Relaxed structures from a DFT study of the Al vacancy on Al/Cu-terminated D513 Cu2Al3(10-10)

They can include metastable forms and reference structures, such as a clean host or a free molecule. Learned potentials proposed many of the starting structures, and made any amorphous part.

A slab (Al47Cu36), relaxed in r2SCAN with the first 30 atoms held:
83
Lattice="12.3051 0 0 0 9.9833 0 0 0 23" pbc="T T F"
Al 2.051 1.748 6.5
Al 6.153 1.748 6.5
Al 10.254 1.748 6.5
Cu 2.051 4.195 6.5
Cu 6.153 4.195 6.5
Cu 10.254 4.195 6.5
Al 2.051 6.74 6.5
Al 6.153 6.74 6.5
Al 10.254 6.74 6.5
Cu 2.051 9.186 6.5
Cu 6.153 9.186 6.5
Cu 10.254 9.186 6.5
Cu 0 0.797 7.684
Cu 4.102 0.797 7.684
Cu 8.203 0.797 7.684
Al 0 3.243 7.684
Al 4.102 3.243 7.684
Al 8.203 3.243 7.684
Cu 0 5.789 7.684
Cu 4.102 5.789 7.684
Cu 8.203 5.789 7.684
Al 0 8.235 7.684
Al 4.102 8.235 7.684
Al 8.203 8.235 7.684
Al 2.051 0 8.868
Al 6.153 0 8.868
Al 10.254 0 8.868
Al 2.051 4.992 8.868
Al 6.153 4.992 8.868
Al 10.254 4.992 8.868
Al 0.004 1.777 10.037
Al 4.082 1.773 10.04
Al 0.003 6.79 10.041
Al 4.102 6.77 10.043
Al 8.192 6.771 10.046
Al 8.22 1.768 10.06
Cu 0.006 4.246 10.085
Cu 4.106 4.237 10.1
Cu 8.199 4.234 10.129
Cu 4.112 9.24 10.117
Cu 8.19 9.236 10.1
Cu 12.301 9.273 10.203
Cu 1.999 0.716 11.225
Cu 2.072 5.749 11.226
Cu 6.166 5.759 11.246
Cu 10.213 5.761 11.227
Cu 10.326 0.746 11.303
Cu 6.141 0.764 11.255
Al 10.253 8.219 11.346
Al 2.044 3.207 11.414
Al 6.137 3.227 11.391
Al 10.285 3.235 11.368
Al 2.051 8.215 11.373
Al 6.137 8.224 11.381
Al 4.123 5.031 12.445
Al 12.291 5.155 12.39
Al 8.188 0.004 12.459
Al 4.075 0.113 12.476
Al 8.198 4.942 12.498
Al 0.068 0.473 12.934
Cu 2.168 1.785 13.528
Cu 10.224 9.25 13.645
Al 10.135 1.752 13.742
Cu 2.062 4.352 13.682
Al 10.193 6.722 13.743
Cu 2.105 9.241 13.678
Cu 6.155 9.261 13.741
Al 6.159 1.748 13.803
Cu 10.268 4.248 13.764
Cu 6.135 4.256 13.792
Al 6.168 6.742 13.769
Al 2.111 6.755 13.765
Al 0.113 3.034 14.165
Al 12.301 8.196 14.402
Al 3.983 3.153 14.599
Cu 0.004 5.693 14.642
Cu 4.086 0.691 14.739
Cu 8.187 0.709 14.739
Cu 4.124 5.697 14.712
Cu 8.193 5.707 14.743
Al 4.118 8.217 14.762
Al 8.212 8.224 14.806
Al 8.188 3.231 14.883

A slab (Al47Cu36), relaxed in r2SCAN with the first 30 atoms held:
83
Lattice="12.3051 0 0 0 9.9833 0 0 0 23" pbc="T T F"
Al 2.051 1.748 6.5
Al 6.153 1.748 6.5
Al 10.254 1.748 6.5
Cu 2.051 4.195 6.5
Cu 6.153 4.195 6.5
Cu 10.254 4.195 6.5
Al 2.051 6.74 6.5
Al 6.153 6.74 6.5
Al 10.254 6.74 6.5
Cu 2.051 9.186 6.5
Cu 6.153 9.186 6.5
Cu 10.254 9.186 6.5
Cu 0 0.797 7.684
Cu 4.102 0.797 7.684
Cu 8.203 0.797 7.684
Al 0 3.243 7.684
Al 4.102 3.243 7.684
Al 8.203 3.243 7.684
Cu 0 5.789 7.684
Cu 4.102 5.789 7.684
Cu 8.203 5.789 7.684
Al 0 8.235 7.684
Al 4.102 8.235 7.684
Al 8.203 8.235 7.684
Al 2.051 0 8.868
Al 6.153 0 8.868
Al 10.254 0 8.868
Al 2.051 4.992 8.868
Al 6.153 4.992 8.868
Al 10.254 4.992 8.868
Al 0.002 1.802 10.031
Al 4.113 1.778 10.029
Al 4.082 6.765 10.044
Al 8.195 1.771 10.058
Cu 4.114 4.243 10.091
Cu 8.19 4.237 10.115
Al 0.001 6.77 10.05
Al 8.22 6.761 10.053
Cu 4.107 9.233 10.128
Cu 8.199 9.226 10.119
Cu 12.301 9.25 10.107
Cu 0.004 4.282 10.208
Cu 2.081 0.743 11.163
Cu 6.166 5.762 11.23
Cu 6.135 0.756 11.269
Cu 10.244 0.757 11.252
Cu 2.005 5.732 11.271
Cu 10.287 5.734 11.284
Al 2.063 3.195 11.401
Al 6.136 3.221 11.4
Al 10.262 3.217 11.36
Al 2.034 8.227 11.377
Al 6.138 8.222 11.375
Al 10.276 8.224 11.369
Al 0.052 0.236 12.431
Al 4.136 5.037 12.431
Al 4.059 0.076 12.496
Al 8.174 4.953 12.481
Al 8.188 9.963 12.483
Al 12.287 5.454 12.897
Cu 2.095 1.741 13.54
Cu 2.086 4.338 13.603
Cu 10.229 4.226 13.668
Al 10.084 6.731 13.734
Al 2.186 6.762 13.732
Cu 10.214 9.246 13.741
Al 6.134 1.741 13.821
Al 10.18 1.718 13.784
Cu 6.124 4.244 13.79
Al 6.149 6.734 13.752
Cu 2.067 9.252 13.758
Cu 6.138 9.258 13.754
Al 0.118 3.058 14.149
Al 12.287 8.09 14.244
Al 3.946 3.147 14.591
Cu 0.011 0.632 14.692
Cu 8.172 0.704 14.749
Cu 4.12 5.677 14.717
Cu 4.057 0.686 14.753
Al 8.197 3.224 14.841
Cu 8.153 5.689 14.751
Al 4.129 8.208 14.826
Al 8.152 8.214 14.877

A slab (Al47Cu36), relaxed in r2SCAN with the first 30 atoms held:
83
Lattice="12.3051 0 0 0 9.9833 0 0 0 23" pbc="T T F"
Al 2.051 1.748 6.5
Al 6.153 1.748 6.5
Al 10.254 1.748 6.5
Cu 2.051 4.195 6.5
Cu 6.153 4.195 6.5
Cu 10.254 4.195 6.5
Al 2.051 6.74 6.5
Al 6.153 6.74 6.5
Al 10.254 6.74 6.5
Cu 2.051 9.186 6.5
Cu 6.153 9.186 6.5
Cu 10.254 9.186 6.5
Cu 0 0.797 7.684
Cu 4.102 0.797 7.684
Cu 8.203 0.797 7.684
Al 0 3.243 7.684
Al 4.102 3.243 7.684
Al 8.203 3.243 7.684
Cu 0 5.789 7.684
Cu 4.102 5.789 7.684
Cu 8.203 5.789 7.684
Al 0 8.235 7.684
Al 4.102 8.235 7.684
Al 8.203 8.235 7.684
Al 2.051 0 8.868
Al 6.153 0 8.868
Al 10.254 0 8.868
Al 2.051 4.992 8.868
Al 6.153 4.992 8.868
Al 10.254 4.992 8.868
Al 0 1.781 10.043
Al 4.124 1.769 10.044
Al 8.181 1.769 10.044
Al 4.093 6.768 10.042
Al 8.212 6.768 10.042
Cu 0 4.244 10.113
Cu 4.114 4.24 10.114
Cu 8.191 4.24 10.114
Al 0 6.765 10.06
Cu 0 9.238 10.112
Cu 4.1 9.232 10.129
Cu 8.206 9.231 10.129
Cu 2.048 0.758 11.243
Cu 10.258 0.758 11.243
Cu 6.152 5.767 11.242
Cu 6.152 0.767 11.274
Al 10.204 3.221 11.35
Cu 2.03 5.75 11.261
Cu 10.275 5.75 11.261
Al 2.1 3.221 11.35
Al 6.153 3.232 11.416
Al 2.044 8.221 11.387
Al 6.152 8.228 11.386
Al 10.261 8.221 11.387
Al 0 0.051 12.471
Al 4.09 0.051 12.485
Al 8.216 0.051 12.485
Al 0 4.677 12.524
Al 4.123 5.041 12.462
Al 8.182 5.042 12.462
Cu 2.096 4.299 13.672
Cu 10.209 4.298 13.672
Al 1.894 1.818 13.764
Al 6.153 1.751 13.841
Al 10.411 1.817 13.764
Cu 6.153 4.264 13.792
Al 2.081 6.738 13.758
Al 10.224 6.737 13.758
Al 6.153 6.75 13.779
Cu 2.056 9.271 13.762
Cu 6.153 9.266 13.751
Cu 10.249 9.271 13.762
Cu 0 5.744 14.594
Cu 0 0.583 14.721
Cu 4.026 0.747 14.725
Cu 8.279 0.747 14.725
Al 4.039 3.222 14.747
Al 8.266 3.221 14.748
Cu 4.103 5.716 14.73
Cu 8.202 5.716 14.73
Al 0 8.163 14.704
Al 4.107 8.224 14.771
Al 8.198 8.224 14.771

A slab (Al47Cu36), relaxed in r2SCAN with the first 30 atoms held:
83
Lattice="12.3051 0 0 0 9.9833 0 0 0 23" pbc="T T F"
Al 2.051 1.748 6.5
Al 6.153 1.748 6.5
Al 10.254 1.748 6.5
Cu 2.051 4.195 6.5
Cu 6.153 4.195 6.5
Cu 10.254 4.195 6.5
Al 2.051 6.74 6.5
Al 6.153 6.74 6.5
Al 10.254 6.74 6.5
Cu 2.051 9.186 6.5
Cu 6.153 9.186 6.5
Cu 10.254 9.186 6.5
Cu 0 0.797 7.684
Cu 4.102 0.797 7.684
Cu 8.203 0.797 7.684
Al 0 3.243 7.684
Al 4.102 3.243 7.684
Al 8.203 3.243 7.684
Cu 0 5.789 7.684
Cu 4.102 5.789 7.684
Cu 8.203 5.789 7.684
Al 0 8.235 7.684
Al 4.102 8.235 7.684
Al 8.203 8.235 7.684
Al 2.051 0 8.868
Al 6.153 0 8.868
Al 10.254 0 8.868
Al 2.051 4.992 8.868
Al 6.153 4.992 8.868
Al 10.254 4.992 8.868
Al 0.001 6.772 10.041
Al 4.1 6.772 10.041
Al 8.203 6.77 10.048
Al 0.029 1.784 10.058
Al 4.073 1.784 10.058
Al 8.204 1.772 10.051
Cu 0.004 4.245 10.1
Cu 4.098 4.245 10.1
Cu 8.203 4.239 10.125
Cu 4.111 9.241 10.121
Cu 8.203 9.232 10.114
Cu 12.296 9.241 10.121
Cu 2.051 0.726 11.221
Cu 2.051 5.755 11.234
Cu 6.141 0.76 11.259
Cu 10.266 0.76 11.259
Cu 6.165 5.757 11.25
Cu 10.242 5.757 11.25
Al 6.136 3.228 11.382
Al 10.271 3.228 11.383
Al 2.051 8.24 11.384
Al 6.138 8.225 11.387
Al 10.269 8.225 11.387
Al 2.051 3.163 11.564
Al 4.111 5.019 12.438
Al 12.296 5.019 12.438
Al 8.204 0.003 12.468
Al 0.028 0.117 12.496
Al 4.074 0.117 12.496
Al 8.203 4.969 12.489
Cu 2.051 4.434 13.688
Al 2.051 6.822 13.743
Cu 6.167 9.247 13.734
Cu 10.24 9.248 13.734
Cu 2.051 9.333 13.733
Al 6.139 1.747 13.786
Al 10.268 1.747 13.786
Cu 6.122 4.255 13.757
Cu 10.285 4.255 13.757
Al 6.16 6.732 13.783
Al 10.247 6.732 13.783
Al 0.247 3.079 14.452
Al 3.855 3.078 14.452
Cu 8.204 0.72 14.724
Cu 0.015 5.721 14.683
Cu 4.087 5.72 14.683
Cu 8.204 5.704 14.737
Al 0.01 8.223 14.724
Al 4.091 8.222 14.723
Cu 4.108 0.681 14.768
Cu 12.299 0.682 14.768
Al 8.204 3.219 14.795
Al 8.204 8.207 14.786

A slab (Al47Cu36), relaxed in r2SCAN with the first 30 atoms held:
83
Lattice="12.3051 0 0 0 9.9833 0 0 0 23" pbc="T T F"
Al 2.051 1.748 6.5
Al 6.153 1.748 6.5
Al 10.254 1.748 6.5
Cu 2.051 4.195 6.5
Cu 6.153 4.195 6.5
Cu 10.254 4.195 6.5
Al 2.051 6.74 6.5
Al 6.153 6.74 6.5
Al 10.254 6.74 6.5
Cu 2.051 9.186 6.5
Cu 6.153 9.186 6.5
Cu 10.254 9.186 6.5
Cu 0 0.797 7.684
Cu 4.102 0.797 7.684
Cu 8.203 0.797 7.684
Al 0 3.243 7.684
Al 4.102 3.243 7.684
Al 8.203 3.243 7.684
Cu 0 5.789 7.684
Cu 4.102 5.789 7.684
Cu 8.203 5.789 7.684
Al 0 8.235 7.684
Al 4.102 8.235 7.684
Al 8.203 8.235 7.684
Al 2.051 0 8.868
Al 6.153 0 8.868
Al 10.254 0 8.868
Al 2.051 4.992 8.868
Al 6.153 4.992 8.868
Al 10.254 4.992 8.868
Al 4.121 1.771 10.047
Al 8.204 1.78 10.046
Al 4.111 6.759 10.04
Al 8.195 6.766 10.033
Al 12.295 1.774 10.052
Cu 4.119 4.238 10.12
Cu 8.199 4.24 10.106
Cu 12.297 4.244 10.095
Al 12.302 6.768 10.055
Cu 4.115 9.221 10.103
Cu 8.194 9.231 10.113
Cu 12.303 9.228 10.079
Cu 10.253 5.769 11.239
Cu 2.038 0.761 11.261
Cu 6.158 0.784 11.269
Cu 10.28 0.774 11.261
Al 2.061 3.224 11.299
Cu 2.026 5.759 11.262
Cu 6.161 5.769 11.252
Al 2.087 8.213 11.349
Al 6.171 3.24 11.406
Al 10.238 3.243 11.367
Al 6.161 8.232 11.398
Al 10.217 8.22 11.368
Al 4.12 0.05 12.453
Al 8.2 0.079 12.461
Al 12.276 4.958 12.486
Al 4.119 5.072 12.488
Al 8.202 5.063 12.458
Al 0.003 9.82 12.458
Cu 2.063 4.262 13.546
Al 1.938 1.806 13.737
Cu 10.236 4.311 13.682
Cu 2.09 9.299 13.663
Cu 10.236 9.304 13.668
Al 10.399 1.81 13.763
Cu 6.156 4.273 13.762
Al 1.82 6.81 13.751
Al 6.19 6.754 13.804
Al 10.472 6.797 13.795
Cu 6.148 9.269 13.786
Al 6.137 1.77 13.854
Cu 0.019 0.511 14.66
Cu 4.017 0.751 14.718
Cu 8.283 0.755 14.713
Al 8.264 3.236 14.703
Cu 8.321 5.751 14.71
Al 4.023 8.18 14.715
Al 8.285 8.226 14.699
Al 4.012 3.274 14.813
Cu 0.031 5.431 14.8
Cu 4.125 5.738 14.785
Al 2.114 5.163 15.988
